Relaxed point defects in C (R-3m)

Each is one defect in a periodic cell, named by the atoms that it adds and removes. Nearby atoms may have rearranged, and its site needn't be the most stable one. Unless it was free, the lattice is the bulk crystal's, which may come from another functional.

As in place of one C atom (AsC59, atomic moments summing to 0.6 μB), relaxed in r2SCAN+rVV10:
60
Lattice="-4.5752 -7.9244 0 -9.1504 0 0 -4.5752 -2.6415 -8.1698" pbc="T T T"
C -9.837 -6.512 -7.18
C -8.396 -6.525 -7.176
C -10.56 -5.314 -7.234
C -7.7 -5.317 -7.176
C -8.43 -4.075 -7.181
C -9.83 -4.047 -7.235
C -11.817 -5.242 -6.573
C -10.519 -2.989 -6.581
As -12.433 -3.384 -6.531
C -10.302 -7.597 -6.387
C -7.941 -7.609 -6.381
C -6.535 -5.168 -6.377
C -7.724 -3.13 -6.386
C -9.125 -8.301 -5.856
C -6.525 -3.796 -5.856
C -12.185 -6.238 -5.687
C -9.843 -2.17 -5.693
C -6.798 -7.457 -5.616
C -11.445 -7.446 -5.631
C -6.101 -6.234 -5.608
C -8.427 -2.219 -5.627
C -9.131 -8.848 -4.624
C -6.051 -3.518 -4.626
C -12.411 -3.403 -4.613
C -12.914 -6.031 -4.378
C -10.39 -1.639 -4.38
C -11.657 -8.178 -4.349
C -6.596 -8.19 -4.327
C -5.364 -6.043 -4.324
C -7.898 -1.663 -4.349
C -10.374 -8.928 -3.781
C -7.888 -8.917 -3.764
C -5.379 -4.563 -3.765
C -12.923 -4.534 -3.793
C -11.696 -2.386 -3.793
C -6.606 -2.401 -3.783
C -12.211 -7.058 -3.517
C -6.032 -7.086 -3.464
C -9.146 -1.735 -3.515
C -9.842 -8.382 -2.495
C -8.428 -8.387 -2.48
C -12.164 -4.358 -2.524
C -6.111 -4.359 -2.488
C -11.467 -3.132 -2.518
C -6.813 -3.135 -2.497
C -11.747 -6.79 -2.279
C -9.147 -2.283 -2.281
C -6.524 -6.801 -2.237
C -11.73 -5.421 -1.752
C -10.325 -2.979 -1.751
C -10.551 -7.464 -1.742
C -7.727 -7.469 -1.714
C -6.55 -5.427 -1.72
C -7.965 -2.98 -1.747
C -9.869 -4.061 -0.95
C -9.844 -6.526 -0.939
C -8.443 -6.53 -0.924
C -10.567 -5.274 -0.949
C -7.72 -5.274 -0.928
C -8.422 -4.063 -0.944

As in place of one C atom (AsC59, charge -3), loosely relaxed in r2SCAN+rVV10:
60
Lattice="-4.5752 -7.9244 0 -9.1504 0 0 -4.5752 -2.6415 -8.1698" pbc="T T T"
C -9.911 -6.512 -7.274
C -8.485 -6.524 -7.29
C -10.595 -5.283 -7.278
C -7.801 -5.3 -7.306
C -9.885 -4.028 -7.277
C -8.496 -4.049 -7.259
C -6.594 -5.149 -6.564
C -8.056 -7.676 -6.502
C -10.345 -7.614 -6.456
C -10.589 -3.085 -6.469
C -11.734 -5.111 -6.448
C -7.757 -3.142 -6.428
C -6.157 -6.354 -5.981
C -9.204 -8.327 -5.93
C -11.743 -3.759 -5.906
C -6.569 -3.821 -5.923
C -6.899 -7.523 -5.757
C -9.864 -2.199 -5.67
C -8.459 -2.206 -5.66
C -11.454 -7.424 -5.642
C -12.043 -6.169 -5.615
C -9.203 -8.953 -4.688
C -5.989 -3.396 -4.72
C -12.189 -3.485 -4.649
C -11.663 -8.152 -4.354
C -6.703 -8.246 -4.405
As -5.335 -6.088 -4.421
C -10.407 -1.666 -4.38
C -7.931 -1.634 -4.372
C -12.638 -5.946 -4.307
C -7.971 -8.957 -3.83
C -10.422 -8.919 -3.79
C -12.822 -4.499 -3.777
C -5.324 -4.345 -3.78
C -11.667 -2.401 -3.795
C -6.657 -2.357 -3.816
C -12.167 -7.054 -3.464
C -9.175 -1.662 -3.513
C -6.113 -7.308 -3.416
C -9.877 -8.365 -2.5
C -8.482 -8.382 -2.516
C -12.145 -4.317 -2.472
C -6.13 -4.309 -2.522
C -11.466 -3.099 -2.48
C -6.862 -3.118 -2.54
C -9.164 -2.259 -2.28
C -11.732 -6.776 -2.21
C -6.615 -6.833 -2.218
C -6.575 -5.442 -1.77
C -7.998 -2.948 -1.755
C -10.58 -7.468 -1.672
C -7.77 -7.471 -1.692
C -11.733 -5.407 -1.702
C -10.321 -2.928 -1.71
C -7.746 -5.259 -0.953
C -9.858 -6.505 -0.894
C -8.474 -6.504 -0.909
C -10.564 -5.246 -0.906
C -9.871 -4.035 -0.92
C -8.43 -4.044 -0.948

As in place of one C atom (AsC59, charge -2, atomic moments summing to 0.6 μB), loosely relaxed in r2SCAN+rVV10:
60
Lattice="-4.5752 -7.9244 0 -9.1504 0 0 -4.5752 -2.6415 -8.1698" pbc="T T T"
C -9.91 -6.518 -7.263
C -8.48 -6.528 -7.268
C -10.589 -5.285 -7.269
C -7.793 -5.301 -7.286
C -9.877 -4.03 -7.265
C -8.489 -4.048 -7.244
C -8.048 -7.663 -6.476
C -6.595 -5.161 -6.539
C -10.584 -3.088 -6.458
C -10.349 -7.617 -6.449
C -11.729 -5.112 -6.441
C -7.753 -3.14 -6.415
C -6.148 -6.358 -5.957
C -9.202 -8.328 -5.914
C -11.744 -3.758 -5.899
C -6.565 -3.819 -5.905
C -6.888 -7.527 -5.737
C -9.863 -2.203 -5.657
C -11.455 -7.428 -5.638
C -12.043 -6.17 -5.612
C -8.458 -2.213 -5.64
C -9.194 -8.925 -4.671
C -6.012 -3.421 -4.694
C -12.206 -3.478 -4.649
C -6.687 -8.258 -4.389
As -5.321 -6.1 -4.396
C -10.413 -1.665 -4.374
C -7.929 -1.634 -4.357
C -11.659 -8.152 -4.346
C -12.631 -5.942 -4.303
C -7.957 -8.959 -3.81
C -10.415 -8.921 -3.78
C -12.831 -4.495 -3.77
C -5.319 -4.357 -3.756
C -11.678 -2.396 -3.786
C -6.651 -2.362 -3.802
C -12.147 -7.048 -3.46
C -9.174 -1.663 -3.499
C -6.073 -7.337 -3.382
C -9.872 -8.37 -2.489
C -8.475 -8.385 -2.5
C -12.151 -4.316 -2.463
C -6.12 -4.314 -2.498
C -11.473 -3.098 -2.471
C -6.851 -3.118 -2.52
C -9.16 -2.261 -2.27
C -11.731 -6.781 -2.203
C -6.598 -6.844 -2.2
C -6.57 -5.447 -1.756
C -10.575 -7.474 -1.663
C -7.767 -7.475 -1.682
C -11.727 -5.406 -1.702
C -7.992 -2.955 -1.749
C -10.32 -2.941 -1.714
C -9.856 -6.512 -0.886
C -8.47 -6.509 -0.898
C -10.565 -5.252 -0.902
C -7.742 -5.265 -0.943
C -9.868 -4.038 -0.92
C -8.427 -4.049 -0.942

Se in place of one C atom (C59Se, charge +2), loosely relaxed in r2SCAN+rVV10:
60
Lattice="-4.5752 -7.9244 0 -9.1504 0 0 -4.5752 -2.6415 -8.1698" pbc="T T T"
C -9.846 -6.499 -7.187
C -8.408 -6.51 -7.189
C -10.565 -5.296 -7.246
C -7.706 -5.303 -7.195
C -8.435 -4.061 -7.195
C -9.836 -4.041 -7.244
C -11.815 -5.265 -6.579
C -10.49 -2.972 -6.578
Se -12.375 -3.419 -6.459
C -10.312 -7.586 -6.394
C -7.95 -7.598 -6.394
C -6.537 -5.154 -6.4
C -7.73 -3.122 -6.389
C -9.133 -8.297 -5.876
C -6.53 -3.789 -5.866
C -12.198 -6.237 -5.678
C -9.842 -2.161 -5.673
C -11.458 -7.45 -5.64
C -6.808 -7.453 -5.63
C -6.112 -6.222 -5.617
C -8.426 -2.21 -5.617
C -9.136 -8.837 -4.64
C -12.334 -3.45 -4.562
C -6.044 -3.511 -4.63
C -11.665 -8.175 -4.351
C -12.927 -6.036 -4.37
C -10.395 -1.634 -4.369
C -6.604 -8.186 -4.34
C -5.372 -6.043 -4.335
C -7.903 -1.66 -4.337
C -10.377 -8.923 -3.796
C -7.897 -8.896 -3.783
C -12.912 -4.55 -3.782
C -5.388 -4.571 -3.768
C -11.679 -2.397 -3.781
C -6.602 -2.397 -3.79
C -12.224 -7.064 -3.517
C -6.054 -7.077 -3.474
C -9.151 -1.726 -3.503
C -9.85 -8.385 -2.508
C -8.438 -8.397 -2.496
C -12.155 -4.37 -2.505
C -6.11 -4.359 -2.501
C -11.464 -3.129 -2.494
C -6.814 -3.127 -2.502
C -11.748 -6.796 -2.272
C -9.142 -2.277 -2.271
C -6.536 -6.8 -2.234
C -7.962 -2.98 -1.75
C -10.556 -7.47 -1.744
C -7.731 -7.477 -1.726
C -11.729 -5.435 -1.73
C -6.541 -5.431 -1.717
C -10.318 -2.983 -1.747
C -9.839 -6.535 -0.931
C -8.439 -6.54 -0.92
C -10.56 -5.287 -0.935
C -7.709 -5.287 -0.927
C -9.855 -4.073 -0.944
C -8.419 -4.075 -0.948

Se in place of one C atom (C59Se), relaxed in r2SCAN+rVV10:
60
Lattice="-4.5752 -7.9244 0 -9.1504 0 0 -4.5752 -2.6415 -8.1698" pbc="T T T"
C -9.835 -6.509 -7.185
C -8.398 -6.525 -7.183
C -10.555 -5.31 -7.245
C -7.701 -5.315 -7.184
C -9.831 -4.051 -7.25
C -8.43 -4.078 -7.189
C -11.804 -5.257 -6.577
C -10.497 -2.99 -6.588
C -10.291 -7.597 -6.382
C -7.952 -7.616 -6.389
C -6.534 -5.156 -6.386
Se -12.384 -3.413 -6.448
C -7.721 -3.138 -6.385
C -9.12 -8.322 -5.88
C -6.507 -3.792 -5.879
C -12.187 -6.238 -5.686
C -9.844 -2.167 -5.695
C -6.799 -7.45 -5.626
C -11.45 -7.448 -5.644
C -6.11 -6.235 -5.617
C -8.426 -2.21 -5.645
C -9.12 -8.929 -4.649
C -5.992 -3.494 -4.649
C -12.67 -3.248 -4.59
C -11.658 -8.177 -4.362
C -12.922 -6.029 -4.39
C -7.899 -1.661 -4.361
C -10.394 -1.633 -4.392
C -6.597 -8.177 -4.333
C -5.376 -6.046 -4.331
C -10.374 -8.936 -3.797
C -7.874 -8.896 -3.762
C -5.392 -4.582 -3.763
C -12.974 -4.52 -3.806
C -6.603 -2.397 -3.798
C -11.724 -2.347 -3.803
C -12.22 -7.058 -3.532
C -6.032 -7.084 -3.465
C -9.149 -1.728 -3.532
C -12.171 -4.35 -2.57
C -11.474 -3.129 -2.562
C -9.845 -8.369 -2.52
C -8.434 -8.363 -2.496
C -6.133 -4.362 -2.503
C -6.826 -3.137 -2.52
C -11.76 -6.785 -2.295
C -9.155 -2.274 -2.296
C -6.531 -6.796 -2.239
C -10.56 -7.457 -1.762
C -11.74 -5.412 -1.786
C -10.335 -2.973 -1.783
C -7.976 -2.974 -1.764
C -7.738 -7.456 -1.717
C -6.565 -5.421 -1.722
C -9.859 -6.517 -0.956
C -10.581 -5.264 -0.977
C -9.883 -4.052 -0.977
C -8.436 -4.052 -0.956
C -8.457 -6.52 -0.929
C -7.734 -5.264 -0.932

Se in place of one C atom (C59Se, charge +1, atomic moments summing to 0.6 μB), relaxed in r2SCAN+rVV10:
60
Lattice="-4.5752 -7.9244 0 -9.1504 0 0 -4.5752 -2.6415 -8.1698" pbc="T T T"
C -10.563 -5.306 -7.262
C -9.837 -4.046 -7.261
C -9.845 -6.507 -7.201
C -8.404 -6.52 -7.2
C -7.707 -5.311 -7.2
C -8.437 -4.07 -7.202
C -11.809 -5.263 -6.588
C -10.497 -2.982 -6.599
Se -12.387 -3.412 -6.471
C -10.312 -7.586 -6.4
C -7.95 -7.604 -6.404
C -6.542 -5.162 -6.4
C -7.738 -3.126 -6.399
C -9.135 -8.298 -5.877
C -6.532 -3.787 -5.878
C -12.195 -6.228 -5.684
C -9.856 -2.166 -5.691
C -6.808 -7.451 -5.636
C -11.457 -7.439 -5.643
C -6.11 -6.227 -5.629
C -8.439 -2.21 -5.639
C -9.143 -8.84 -4.64
C -6.064 -3.51 -4.643
C -12.387 -3.416 -4.585
C -11.669 -8.17 -4.36
C -12.926 -6.027 -4.38
C -7.91 -1.654 -4.36
C -10.4 -1.63 -4.383
C -6.608 -8.181 -4.344
C -5.378 -6.037 -4.341
C -10.385 -8.92 -3.796
C -7.9 -8.907 -3.78
C -5.394 -4.557 -3.78
C -12.937 -4.541 -3.793
C -11.696 -2.37 -3.794
C -6.617 -2.394 -3.798
C -12.221 -7.054 -3.524
C -6.044 -7.078 -3.48
C -9.154 -1.727 -3.522
C -9.853 -8.376 -2.509
C -8.439 -8.38 -2.494
C -12.175 -4.352 -2.524
C -6.122 -4.352 -2.504
C -11.477 -3.124 -2.518
C -6.823 -3.128 -2.512
C -11.756 -6.785 -2.287
C -6.534 -6.795 -2.253
C -9.155 -2.277 -2.289
C -10.561 -7.461 -1.751
C -11.739 -5.417 -1.757
C -10.332 -2.973 -1.757
C -7.973 -2.972 -1.757
C -7.736 -7.463 -1.729
C -6.559 -5.421 -1.735
C -10.574 -5.269 -0.956
C -9.876 -4.056 -0.958
C -8.429 -4.057 -0.955
C -9.851 -6.522 -0.949
C -8.45 -6.525 -0.935
C -7.727 -5.268 -0.94

Se in place of one C atom (C59Se, charge -2), relaxed in r2SCAN+rVV10:
60
Lattice="-4.5752 -7.9244 0 -9.1504 0 0 -4.5752 -2.6415 -8.1698" pbc="T T T"
C -10.576 -5.285 -7.251
C -7.735 -5.264 -7.308
C -9.865 -6.496 -7.243
C -8.435 -6.494 -7.25
C -9.856 -4.031 -7.238
C -8.463 -4.029 -7.241
C -6.498 -5.106 -6.62
C -7.972 -7.628 -6.468
C -11.749 -5.125 -6.47
C -10.318 -7.595 -6.429
C -10.575 -3.107 -6.431
C -7.729 -3.115 -6.413
C -6.5 -3.756 -5.955
C -9.145 -8.296 -5.898
C -6.04 -6.276 -5.924
C -11.757 -3.787 -5.909
C -6.784 -7.491 -5.754
C -11.462 -7.447 -5.676
C -12.134 -6.198 -5.647
C -9.858 -2.208 -5.646
C -8.451 -2.21 -5.629
C -9.162 -8.898 -4.671
C -12.281 -3.504 -4.685
C -5.968 -3.361 -4.698
C -6.615 -8.227 -4.362
C -11.67 -8.144 -4.372
C -10.412 -1.666 -4.367
C -7.923 -1.624 -4.352
C -12.607 -5.975 -4.331
Se -6.465 -5.703 -4.248
C -7.931 -8.956 -3.8
C -10.403 -8.887 -3.796
C -12.93 -4.592 -3.827
C -11.708 -2.412 -3.812
C -6.633 -2.339 -3.792
C -5.304 -4.354 -3.729
C -12.223 -7.033 -3.513
C -9.169 -1.685 -3.499
C -6.026 -7.245 -3.364
C -8.453 -8.377 -2.492
C -9.856 -8.339 -2.515
C -12.199 -4.374 -2.513
C -11.501 -3.158 -2.526
C -6.834 -3.098 -2.488
C -6.05 -4.265 -2.39
C -9.183 -2.287 -2.289
C -11.804 -6.815 -2.192
C -6.504 -6.889 -2.087
C -10.356 -2.981 -1.756
C -8.006 -2.978 -1.758
C -10.593 -7.453 -1.718
C -11.759 -5.449 -1.735
C -6.528 -5.438 -1.669
C -7.732 -7.502 -1.635
C -9.894 -4.064 -0.959
C -8.448 -4.063 -0.958
C -9.864 -6.513 -0.916
C -8.467 -6.528 -0.89
C -10.585 -5.275 -0.932
C -7.742 -5.275 -0.928

Se in place of one C atom (C59Se, charge -4), loosely relaxed in r2SCAN+rVV10:
60
Lattice="-4.5752 -7.9244 0 -9.1504 0 0 -4.5752 -2.6415 -8.1698" pbc="T T T"
C -7.719 -5.275 -7.326
C -9.856 -6.495 -7.236
C -8.425 -6.495 -7.239
C -10.564 -5.287 -7.248
C -8.443 -4.051 -7.231
C -9.841 -4.039 -7.235
C -6.489 -5.112 -6.586
C -7.979 -7.644 -6.467
C -11.753 -5.123 -6.489
C -10.314 -7.595 -6.425
C -10.559 -3.117 -6.432
C -7.718 -3.14 -6.387
C -9.146 -8.295 -5.897
C -6.043 -6.289 -5.912
C -11.75 -3.791 -5.919
C -6.503 -3.772 -5.91
C -6.777 -7.511 -5.753
C -11.467 -7.448 -5.684
C -12.127 -6.192 -5.65
C -9.847 -2.211 -5.649
C -8.446 -2.212 -5.626
C -9.173 -8.944 -4.682
C -12.284 -3.505 -4.695
C -5.915 -3.322 -4.68
C -6.605 -8.251 -4.361
C -11.676 -8.139 -4.372
C -10.411 -1.677 -4.367
C -12.592 -5.959 -4.342
C -7.925 -1.625 -4.345
Se -6.485 -5.757 -4.23
C -7.933 -8.957 -3.81
C -10.416 -8.881 -3.792
C -12.931 -4.595 -3.837
C -11.705 -2.42 -3.82
C -6.636 -2.322 -3.774
C -5.318 -4.333 -3.727
C -12.237 -7.025 -3.517
C -9.176 -1.677 -3.498
C -5.964 -7.27 -3.362
C -8.461 -8.359 -2.509
C -9.864 -8.322 -2.525
C -12.206 -4.374 -2.522
C -11.502 -3.163 -2.535
C -6.837 -3.088 -2.479
C -6.034 -4.234 -2.39
C -9.179 -2.291 -2.29
C -11.83 -6.815 -2.191
C -6.507 -6.862 -2.082
C -10.356 -2.987 -1.766
C -7.745 -7.462 -1.667
C -10.609 -7.447 -1.721
C -11.778 -5.449 -1.737
C -6.53 -5.443 -1.677
C -8.005 -2.944 -1.731
C -9.899 -4.068 -0.969
C -8.459 -4.06 -0.958
C -9.888 -6.507 -0.92
C -8.488 -6.505 -0.91
C -10.605 -5.274 -0.931
C -7.761 -5.265 -0.937

Se in place of one C atom (C59Se, charge -3, atomic moments summing to 0.6 μB), loosely relaxed in r2SCAN+rVV10:
60
Lattice="-4.5752 -7.9244 0 -9.1504 0 0 -4.5752 -2.6415 -8.1698" pbc="T T T"
C -7.738 -5.27 -7.317
C -9.869 -6.496 -7.237
C -8.439 -6.494 -7.244
C -10.579 -5.286 -7.247
C -9.858 -4.035 -7.234
C -8.462 -4.04 -7.234
C -6.499 -5.107 -6.607
C -7.983 -7.64 -6.47
C -11.758 -5.125 -6.473
C -10.323 -7.595 -6.425
C -10.575 -3.111 -6.429
C -7.73 -3.129 -6.398
C -9.153 -8.296 -5.897
C -6.051 -6.283 -5.92
C -11.76 -3.789 -5.909
C -6.507 -3.764 -5.934
C -6.791 -7.5 -5.753
C -11.472 -7.446 -5.676
C -12.139 -6.196 -5.645
C -9.859 -2.208 -5.647
C -8.455 -2.211 -5.627
C -9.174 -8.925 -4.676
C -12.291 -3.503 -4.686
C -5.937 -3.332 -4.693
C -6.619 -8.235 -4.361
C -11.678 -8.139 -4.368
C -10.417 -1.67 -4.366
C -12.609 -5.967 -4.331
C -7.93 -1.624 -4.347
Se -6.484 -5.72 -4.246
C -7.939 -8.956 -3.803
C -10.416 -8.882 -3.791
C -12.938 -4.593 -3.827
C -11.712 -2.414 -3.813
C -6.637 -2.327 -3.783
C -5.318 -4.341 -3.731
C -12.23 -7.025 -3.51
C -9.178 -1.685 -3.499
C -6.016 -7.249 -3.367
C -8.463 -8.365 -2.499
C -9.867 -8.327 -2.518
C -12.206 -4.374 -2.515
C -11.505 -3.16 -2.529
C -6.84 -3.091 -2.485
C -6.051 -4.249 -2.393
C -9.186 -2.286 -2.287
C -11.826 -6.815 -2.183
C -6.51 -6.872 -2.084
C -10.361 -2.981 -1.758
C -7.745 -7.48 -1.65
C -10.606 -7.446 -1.716
C -11.774 -5.448 -1.732
C -6.536 -5.437 -1.677
C -8.01 -2.959 -1.746
C -9.902 -4.063 -0.962
C -8.458 -4.059 -0.957
C -9.88 -6.507 -0.915
C -8.481 -6.514 -0.899
C -10.599 -5.272 -0.928
C -7.756 -5.267 -0.933

Se in place of one C atom (C59Se, charge -1, atomic moments summing to 0.5 μB), loosely relaxed in r2SCAN+rVV10:
60
Lattice="-4.5752 -7.9244 0 -9.1504 0 0 -4.5752 -2.6415 -8.1698" pbc="T T T"
C -9.914 -6.511 -7.287
C -8.482 -6.517 -7.263
C -10.579 -5.274 -7.285
C -9.861 -4.018 -7.255
C -7.782 -5.294 -7.23
C -8.466 -4.039 -7.215
C -10.363 -7.621 -6.482
C -8.084 -7.643 -6.474
C -6.585 -5.146 -6.455
C -10.575 -3.083 -6.45
C -11.703 -5.105 -6.44
C -7.733 -3.13 -6.384
C -9.226 -8.351 -5.933
C -6.211 -6.334 -5.862
C -11.749 -3.753 -5.896
C -6.504 -3.782 -5.911
C -6.974 -7.497 -5.71
C -9.866 -2.199 -5.658
C -11.409 -7.413 -5.625
C -11.957 -6.135 -5.586
C -8.457 -2.195 -5.633
Se -14.018 -6.989 -4.785
C -9.212 -8.916 -4.685
C -12.236 -3.507 -4.656
C -6.02 -3.453 -4.642
C -6.753 -8.276 -4.397
C -10.443 -1.669 -4.378
C -11.627 -8.152 -4.34
C -12.604 -5.927 -4.284
C -7.941 -1.623 -4.347
C -7.977 -8.978 -3.828
C -10.408 -8.949 -3.786
C -12.93 -4.551 -3.791
C -11.718 -2.416 -3.789
C -6.701 -2.375 -3.798
C -5.261 -4.223 -3.709
C -6.089 -7.299 -3.455
C -9.202 -1.659 -3.499
C -12.081 -7.038 -3.448
C -9.86 -8.394 -2.487
C -8.465 -8.37 -2.531
C -12.186 -4.353 -2.47
C -6.059 -4.247 -2.496
C -11.507 -3.133 -2.482
C -6.878 -3.088 -2.513
C -6.56 -6.751 -2.316
C -9.196 -2.267 -2.277
C -11.721 -6.795 -2.175
C -7.759 -7.412 -1.796
C -6.511 -5.388 -1.779
C -8.01 -2.948 -1.757
C -10.544 -7.481 -1.668
C -11.737 -5.423 -1.687
C -10.347 -2.968 -1.728
C -8.434 -6.489 -0.968
C -7.701 -5.241 -0.983
C -9.828 -6.514 -0.904
C -10.562 -5.265 -0.898
C -9.868 -4.055 -0.93
C -8.423 -4.045 -0.942

S in place of one C atom (C59S, charge +2), loosely relaxed in r2SCAN+rVV10:
60
Lattice="-4.5752 -7.9244 0 -9.1504 0 0 -4.5752 -2.6415 -8.1698" pbc="T T T"
C -9.847 -6.494 -7.227
C -8.4 -6.495 -7.212
C -10.55 -5.282 -7.248
C -7.701 -5.283 -7.203
C -9.824 -4.027 -7.242
C -8.425 -4.033 -7.217
C -11.735 -5.145 -6.474
C -10.546 -3.082 -6.458
C -10.317 -7.591 -6.445
C -7.955 -7.582 -6.407
C -6.547 -5.134 -6.381
C -7.729 -3.106 -6.389
C -11.743 -3.768 -5.965
C -9.142 -8.292 -5.915
C -6.56 -3.786 -5.824
C -11.48 -7.454 -5.707
C -12.193 -6.23 -5.722
C -9.858 -2.159 -5.678
C -6.825 -7.428 -5.624
C -6.134 -6.199 -5.597
C -8.445 -2.19 -5.638
C -9.151 -8.851 -4.685
C -12.217 -3.489 -4.733
C -6.102 -3.52 -4.57
C -11.688 -8.178 -4.408
C -12.904 -6.033 -4.427
C -10.406 -1.624 -4.389
C -7.928 -1.636 -4.356
C -6.63 -8.166 -4.345
C -5.376 -6.033 -4.318
C -10.392 -8.917 -3.851
C -12.867 -4.552 -3.908
C -7.916 -8.927 -3.816
C -5.284 -4.524 -3.826
C -11.691 -2.379 -3.849
C -6.642 -2.369 -3.784
C -12.226 -7.066 -3.573
C -6.076 -7.059 -3.465
C -9.179 -1.703 -3.518
C -9.882 -8.386 -2.554
C -12.137 -4.381 -2.61
C -11.491 -3.133 -2.573
C -8.475 -8.402 -2.529
C -6.879 -2.959 -2.439
C -11.782 -6.814 -2.323
C -9.203 -2.276 -2.294
C -6.579 -6.802 -2.21
S -5.656 -4.168 -2.051
C -10.603 -7.486 -1.78
C -11.752 -5.445 -1.802
C -10.359 -2.992 -1.793
C -7.795 -7.485 -1.741
C -8.028 -2.962 -1.743
C -6.57 -5.529 -1.547
C -9.908 -6.554 -0.956
C -10.614 -5.299 -0.975
C -9.903 -4.081 -0.971
C -8.516 -6.564 -0.938
C -7.785 -5.313 -0.886
C -8.478 -4.077 -0.919

S in place of one C atom (C59S), loosely relaxed in r2SCAN+rVV10:
60
Lattice="-4.5752 -7.9244 0 -9.1504 0 0 -4.5752 -2.6415 -8.1698" pbc="T T T"
C -9.833 -6.493 -7.214
C -8.385 -6.493 -7.198
C -10.535 -5.282 -7.23
C -7.685 -5.284 -7.199
C -9.812 -4.025 -7.233
C -8.414 -4.03 -7.209
C -11.712 -5.138 -6.452
C -10.302 -7.583 -6.433
C -7.938 -7.58 -6.398
C -6.536 -5.138 -6.376
C -10.534 -3.084 -6.449
C -7.726 -3.098 -6.389
C -9.127 -8.29 -5.903
C -11.736 -3.758 -5.945
C -6.556 -3.782 -5.824
C -11.468 -7.444 -5.698
C -12.171 -6.219 -5.708
C -9.851 -2.161 -5.668
C -6.805 -7.427 -5.614
C -6.111 -6.202 -5.599
C -8.442 -2.188 -5.635
C -9.141 -8.855 -4.679
C -12.217 -3.482 -4.718
C -6.104 -3.522 -4.577
C -11.679 -8.177 -4.403
C -12.897 -6.028 -4.421
C -10.395 -1.619 -4.376
C -6.601 -8.172 -4.335
C -5.355 -6.024 -4.327
C -7.92 -1.641 -4.35
C -12.879 -4.539 -3.899
C -10.386 -8.919 -3.84
C -7.905 -8.929 -3.811
C -5.289 -4.521 -3.842
C -11.682 -2.381 -3.835
C -6.641 -2.38 -3.768
C -12.224 -7.064 -3.564
C -6.015 -7.078 -3.45
C -9.165 -1.715 -3.508
C -9.867 -8.374 -2.554
C -12.182 -4.358 -2.582
C -11.489 -3.136 -2.556
C -8.458 -8.384 -2.533
C -6.846 -2.972 -2.42
C -11.773 -6.798 -2.326
C -9.191 -2.305 -2.297
C -6.563 -6.778 -2.239
S -5.623 -4.16 -2.043
C -10.587 -7.475 -1.786
C -7.78 -7.458 -1.761
C -11.754 -5.429 -1.808
C -10.366 -2.992 -1.765
C -8.018 -2.994 -1.745
C -6.526 -5.528 -1.518
C -9.898 -6.542 -0.973
C -8.508 -6.54 -0.962
C -10.622 -5.286 -0.973
C -9.907 -4.079 -0.966
C -7.772 -5.295 -0.907
C -8.464 -4.07 -0.892

S in place of one C atom (C59S, charge +1, atomic moments summing to 0.6 μB), loosely relaxed in r2SCAN+rVV10:
60
Lattice="-4.5752 -7.9244 0 -9.1504 0 0 -4.5752 -2.6415 -8.1698" pbc="T T T"
C -9.851 -6.511 -7.198
C -8.408 -6.521 -7.197
C -10.56 -5.305 -7.239
C -7.709 -5.311 -7.195
C -9.837 -4.052 -7.239
C -8.436 -4.065 -7.198
C -11.785 -5.244 -6.532
C -10.502 -3.017 -6.539
C -10.314 -7.59 -6.396
C -7.951 -7.605 -6.401
C -6.544 -5.159 -6.397
C -7.735 -3.125 -6.396
S -12.214 -3.516 -6.338
C -9.135 -8.301 -5.875
C -6.526 -3.784 -5.875
C -12.189 -6.229 -5.658
C -9.849 -2.172 -5.667
C -6.808 -7.451 -5.633
C -11.458 -7.444 -5.637
C -6.111 -6.225 -5.624
C -8.431 -2.207 -5.633
C -9.14 -8.843 -4.638
C -6.059 -3.509 -4.641
C -12.336 -3.443 -4.597
C -11.672 -8.172 -4.351
C -12.923 -6.028 -4.362
C -10.398 -1.637 -4.369
C -6.604 -8.186 -4.343
C -5.376 -6.038 -4.336
C -7.91 -1.652 -4.348
C -10.384 -8.922 -3.796
C -7.898 -8.914 -3.78
C -5.385 -4.554 -3.781
C -12.924 -4.546 -3.786
C -11.685 -2.378 -3.783
C -6.615 -2.395 -3.796
C -12.223 -7.06 -3.509
C -6.048 -7.079 -3.478
C -9.154 -1.725 -3.507
C -9.852 -8.378 -2.508
C -8.439 -8.388 -2.494
C -12.167 -4.359 -2.513
C -6.115 -4.352 -2.503
C -11.47 -3.131 -2.506
C -6.82 -3.129 -2.509
C -11.754 -6.793 -2.275
C -9.147 -2.278 -2.277
C -6.535 -6.795 -2.25
C -10.556 -7.465 -1.743
C -7.733 -7.471 -1.729
C -11.733 -5.424 -1.745
C -6.551 -5.42 -1.733
C -10.326 -2.975 -1.745
C -7.965 -2.976 -1.748
C -9.844 -6.527 -0.943
C -8.443 -6.53 -0.934
C -10.566 -5.273 -0.946
C -7.72 -5.273 -0.938
C -9.868 -4.06 -0.947
C -8.421 -4.061 -0.947
